Relaxed point defects in In3AlP4 (P-43m)

Each is one defect in a periodic cell, named by the atoms that it adds and removes. Nearby atoms may have rearranged, and its site needn't be the most stable one. Unless it was free, the lattice is the bulk crystal's, which may come from another functional.

One interstitial Ca atom (Al6CaIn18P24, charge +2), relaxed in r2SCAN:
49
Lattice="-5.7942 -5.7942 5.7942 -5.7942 5.7942 5.7942 -5.7942 0 -11.5883" pbc="T T T"
P -7.211 1.368 -7.182
In -8.678 -2.885 -6.008
Al -5.748 0.05 -5.841
In -8.705 2.917 -5.838
P -7.134 -1.347 -4.451
P -10.22 1.43 -4.45
P -10.213 -4.428 -4.449
P -4.412 1.366 -4.374
In -11.774 -2.884 -2.922
Ca -8.674 -2.884 -2.914
In -2.852 0.001 -2.889
In -8.677 0.211 -2.911
In -11.597 2.921 -2.93
P -4.353 -1.352 -1.354
P -10.218 -1.347 -1.372
P -12.945 1.363 -1.445
P -7.135 1.429 -1.369
P -10.213 4.373 -1.368
Al -11.606 0.049 0.021
Al -5.775 0.012 -0.004
In -8.65 2.918 0.015
In -8.677 -2.887 0.182
P -12.938 -1.421 1.34
P -1.377 -1.361 1.373
P -7.14 -1.349 1.407
P -10.142 1.367 1.362
P -4.409 1.406 1.362
P -7.155 4.426 1.386
In -2.911 0.012 2.845
In -11.556 -2.872 2.903
In -5.782 -2.903 2.884
In -14.472 -0.185 2.883
In -8.651 0.012 2.924
In -11.371 2.912 2.895
In -5.779 2.904 2.884
P -7.167 -4.385 4.398
P -10.187 -1.362 4.396
P -4.426 -1.347 4.36
P -12.934 1.368 4.422
P -7.152 1.407 4.405
Al -5.822 5.777 5.742
In -8.703 -2.899 5.763
Al -11.537 -0.019 5.823
Al -5.788 0.013 5.775
In -8.653 2.894 5.8
P -7.208 -1.353 7.125
P -10.191 1.408 7.165
In -8.712 0 8.656
P -10.202 -1.365 10.179

One interstitial Ca atom (Al6CaIn18P24), relaxed in r2SCAN:
49
Lattice="-5.7942 -5.7942 5.7942 -5.7942 5.7942 5.7942 -5.7942 0 -11.5883" pbc="T T T"
P -7.178 1.352 -7.192
In -8.693 -2.87 -5.977
In -8.695 2.89 -5.85
Al -11.574 0.004 -5.8
Al -5.749 -0.007 -5.832
P -7.126 -1.362 -4.457
P -10.208 -4.494 -4.442
P -10.21 1.403 -4.441
P -4.39 1.356 -4.401
Ca -8.674 -2.962 -2.915
In -11.744 -2.871 -2.937
In -2.85 -0.001 -2.903
In -8.679 0.125 -2.905
In -11.608 2.902 -2.925
P -10.232 -1.365 -1.361
P -4.349 -1.362 -1.362
P -12.959 1.353 -1.424
P -7.137 1.406 -1.381
P -10.224 4.329 -1.352
Al -11.609 -0.012 0.013
Al -5.78 0.004 -0.019
In -8.654 2.891 0.026
In -8.653 -2.874 0.146
P -12.933 -1.465 1.334
P -7.135 -1.352 1.406
P -10.172 1.35 1.365
P -4.4 1.386 1.36
P -7.151 4.395 1.389
In -11.537 -2.893 2.892
In -5.78 -2.92 2.885
In -14.48 -0.288 2.884
In -8.672 0.005 2.909
In -2.885 0.006 2.855
In -11.401 2.92 2.904
In -5.78 2.859 2.884
P -7.151 -4.405 4.402
P -10.18 -1.389 4.398
P -4.423 -1.349 4.36
P -12.94 1.297 4.41
P -7.161 1.383 4.408
P -4.406 4.394 4.377
In -8.692 -2.93 5.76
Al -11.556 -0.04 5.804
In -8.663 2.862 5.797
Al -5.798 5.753 5.757
P -7.212 -1.36 7.126
P -10.206 1.391 7.162
P -7.174 4.405 7.16
In -8.71 0 8.668

One interstitial Ca atom (Al6CaIn18P24, charge -2), loosely relaxed in r2SCAN:
49
Lattice="-5.7942 -5.7942 5.7942 -5.7942 5.7942 5.7942 -5.7942 0 -11.5883" pbc="T T T"
P -7.17 -1.335 -10.119
P -7.184 1.402 -7.215
In -8.474 -2.386 -6.544
In -8.724 2.851 -5.784
Al -5.845 0.048 -5.74
P -10.026 -4.426 -4.575
P -7.197 -1.292 -4.373
P -10.304 1.435 -4.369
P -4.366 1.4 -4.407
In -11.548 -3.049 -3.107
In -8.748 0.006 -2.914
In -5.8 2.857 -2.871
In -14.498 -0.094 -2.845
In -2.901 0.04 -2.819
In -11.749 2.846 -2.753
P -10.004 -1.769 -1.615
P -12.754 0.945 -1.379
P -7.259 1.423 -1.358
P -10.317 4.337 -1.246
P -4.361 -1.045 -1.019
Al -11.363 -0.563 -0.236
In -8.504 -3.051 -0.074
Al -17.336 -0.007 0.047
In -8.798 2.826 0.143
Al -5.923 0.159 0.152
P -10.19 0.931 1.125
P -12.982 -1.459 1.398
P -7.207 -1.425 1.394
Ca -12.91 1.667 1.366
P -7.239 4.439 1.406
P -4.505 1.524 1.472
In -10.861 3.326 2.795
In -5.82 -2.866 2.945
In -8.75 -0.076 2.898
In -2.99 0.062 2.895
In -14.623 -0.151 3.039
In -5.901 2.957 2.987
P -12.772 1.347 4.265
P -10.217 -1.432 4.445
P -4.752 -1.081 4.352
P -7.405 1.497 4.431
P -7.144 -4.399 4.471
P -4.456 4.379 4.457
In -8.724 -2.926 5.805
Al -11.576 -0.015 5.804
Al -6.008 0.161 5.843
In -8.781 3.008 5.925
P -7.22 -1.419 7.169
P -10.21 1.375 7.274

One interstitial Ca atom (Al6CaIn18P24, charge -4), loosely relaxed in r2SCAN:
49
Lattice="-5.7942 -5.7942 5.7942 -5.7942 5.7942 5.7942 -5.7942 0 -11.5883" pbc="T T T"
P -7.082 -1.215 -10.21
P -7.16 1.411 -7.214
In -8.531 -2.517 -6.528
Al -5.867 -0.041 -5.745
In -8.776 2.812 -5.725
P -10.046 -4.244 -4.926
P -4.398 1.411 -4.461
P -7.215 -1.39 -4.367
P -10.399 1.441 -4.298
In -11.469 -3.083 -3.181
In -8.769 -0.008 -2.892
In -2.877 0.077 -2.934
In -14.432 -0.13 -2.798
In -5.862 2.832 -2.829
In -12.025 2.837 -2.638
P -10.013 -1.794 -1.587
P -7.337 1.438 -1.278
P -12.767 0.802 -1.23
P -10.454 4.125 -1.155
P -4.324 -1.001 -1.124
In -8.418 -3.112 -0.149
Al -11.463 -0.776 -0.094
Al -5.905 0.152 0.094
In -8.921 2.832 0.362
P -10.302 0.813 1.187
P -7.136 4.545 1.313
P -7.185 -1.406 1.356
P -4.481 1.521 1.417
P -13.104 -1.506 1.506
Ca -13.091 1.453 1.568
In -10.785 3.257 2.741
In -2.93 0.101 2.849
In -5.75 -2.794 2.896
In -8.75 -0.106 2.889
In -5.902 2.984 2.895
In -14.945 0.113 3.39
P -7.149 -4.334 4.327
P -4.669 -1.024 4.319
P -12.378 1.539 4.315
P -10.195 -1.457 4.447
P -7.384 1.51 4.378
P -4.457 4.338 4.417
Al -5.739 -5.705 5.667
In -8.682 -2.929 5.774
Al -11.376 0.102 5.829
Al -5.982 0.176 5.817
In -8.703 3.102 5.875
P -7.193 -1.415 7.141
P -10.031 1.454 7.324

One interstitial Ca atom (Al6CaIn18P24, charge -3, atomic moments summing to 0.4 μB), loosely relaxed in r2SCAN:
49
Lattice="-5.7942 -5.7942 5.7942 -5.7942 5.7942 5.7942 -5.7942 0 -11.5883" pbc="T T T"
P -7.145 -1.264 -10.224
P -7.211 1.391 -7.189
P -10.238 4.372 -7.135
In -8.159 -2.246 -6.682
Al -11.527 -5.755 -5.785
In -8.782 2.806 -5.754
Al -5.85 0.019 -5.729
P -10.069 -4.459 -4.48
P -7.206 -1.341 -4.351
P -10.35 1.376 -4.363
P -4.392 1.396 -4.379
In -11.572 -3.045 -3.055
In -8.775 -0.008 -2.862
In -14.499 -0.068 -2.83
In -2.875 0.036 -2.818
In -5.831 2.83 -2.82
In -11.778 2.879 -2.806
P -10.108 -1.708 -1.516
P -12.83 1.009 -1.313
P -7.285 1.409 -1.304
P -10.336 4.259 -1.203
P -4.42 -1.174 -1.143
In -8.555 -3.052 -0.055
Al -11.541 -0.577 -0.1
Al -5.9 0.097 0.105
In -8.734 2.888 0.28
P -10.293 0.949 1.16
P -7.218 -1.413 1.382
P -4.487 1.487 1.42
P -7.087 4.563 1.407
P -13.087 -1.542 1.481
Ca -13.036 1.612 1.473
In -10.676 3.429 2.432
In -5.802 -2.855 2.894
In -8.783 -0.061 2.865
In -2.979 0.046 2.869
In -5.862 2.968 2.932
In -14.682 -0.193 3.141
P -12.829 1.343 4.298
P -7.13 -4.364 4.437
P -10.218 -1.418 4.442
P -4.651 -1.2 4.386
P -7.346 1.465 4.377
In -8.708 -2.909 5.794
Al -11.508 0.071 5.797
Al -5.981 0.09 5.802
In -8.705 3.03 5.859
P -7.228 -1.411 7.184
P -10.13 1.432 7.239

One interstitial Ca atom (Al6CaIn18P24, charge -1, atomic moments summing to 0.4 μB), loosely relaxed in r2SCAN:
49
Lattice="-5.7942 -5.7942 5.7942 -5.7942 5.7942 5.7942 -5.7942 0 -11.5883" pbc="T T T"
P -7.176 -1.386 -10.126
P -7.187 1.375 -7.197
In -7.923 -1.998 -6.665
In -8.666 2.902 -5.824
Al -5.839 0.002 -5.734
Al -11.608 5.758 -5.748
P -10.165 -4.484 -4.478
P -10.173 1.336 -4.468
P -4.408 1.418 -4.418
P -7.014 -1.375 -4.198
In -11.582 -3.007 -3.018
In -8.701 -0.044 -2.913
In -2.91 0.069 -2.878
In -11.582 2.771 -2.93
In -5.808 2.903 -2.887
P -10.119 -1.593 -1.515
P -12.91 1.18 -1.409
P -7.212 1.388 -1.393
P -10.35 4.229 -1.223
P -4.275 -1.135 -1.105
Al -11.454 -0.269 -0.175
In -8.611 -2.967 -0.034
Al -5.862 0.101 0.083
In -8.694 2.815 0.068
P -10.256 1.226 1.3
P -12.991 -1.381 1.402
P -7.195 -1.396 1.382
P -4.493 1.519 1.393
Ca -13.192 1.649 1.402
P -7.244 4.425 1.413
In -3.02 0.077 2.847
In -5.81 -2.897 2.917
In -8.74 -0.038 2.887
In -14.78 -0.23 3.043
In -5.872 2.937 2.957
In -11.186 2.998 3.191
P -12.978 1.294 4.33
P -7.17 -4.409 4.437
P -10.228 -1.395 4.424
P -4.568 -1.296 4.38
P -7.288 1.411 4.418
P -4.465 4.382 4.454
In -8.697 -2.887 5.775
Al -11.628 -0.025 5.792
Al -5.882 0.027 5.776
In -8.694 2.911 5.896
P -7.206 -1.397 7.179
P -10.245 1.359 7.201
In -8.749 -0.078 8.715

One interstitial Ca atom (Al6CaIn18P24, charge +1, atomic moments summing to 0.3 μB), relaxed in r2SCAN:
49
Lattice="-5.7942 -5.7942 5.7942 -5.7942 5.7942 5.7942 -5.7942 0 -11.5883" pbc="T T T"
P -7.194 1.371 -7.186
In -8.685 -2.863 -5.99
Al -5.748 0.032 -5.836
In -8.7 2.916 -5.845
P -7.13 -1.341 -4.453
P -10.212 -4.447 -4.447
P -10.215 1.431 -4.445
P -4.402 1.372 -4.388
In -11.759 -2.865 -2.928
Ca -8.675 -2.911 -2.914
In -2.854 0.011 -2.897
In -8.677 0.18 -2.91
In -11.602 2.922 -2.926
P -10.226 -1.342 -1.367
P -4.354 -1.345 -1.357
P -12.953 1.37 -1.432
P -7.138 1.431 -1.375
P -10.217 4.363 -1.361
Al -11.607 0.03 0.018
Al -5.78 0.021 -0.011
In -8.654 2.917 0.022
In -8.67 -2.866 0.164
P -12.936 -1.431 1.338
P -1.378 -1.363 1.37
P -7.138 -1.339 1.406
P -10.158 1.369 1.365
P -4.405 1.407 1.362
P -7.154 4.423 1.388
In -11.546 -2.871 2.898
In -5.782 -2.899 2.885
In -14.476 -0.22 2.883
In -8.663 0.02 2.917
In -2.897 0.021 2.851
In -11.388 2.927 2.9
In -5.78 2.893 2.884
P -7.161 -4.383 4.399
P -10.184 -1.363 4.399
P -4.425 -1.336 4.361
P -12.937 1.345 4.418
P -7.158 1.408 4.407
Al -5.811 5.778 5.749
In -8.698 -2.902 5.763
Al -11.547 -0.016 5.815
Al -5.784 0.022 5.782
In -8.66 2.892 5.799
P -7.209 -1.344 7.126
P -10.198 1.412 7.165
In -8.709 0.012 8.663
P -10.202 -1.37 10.175
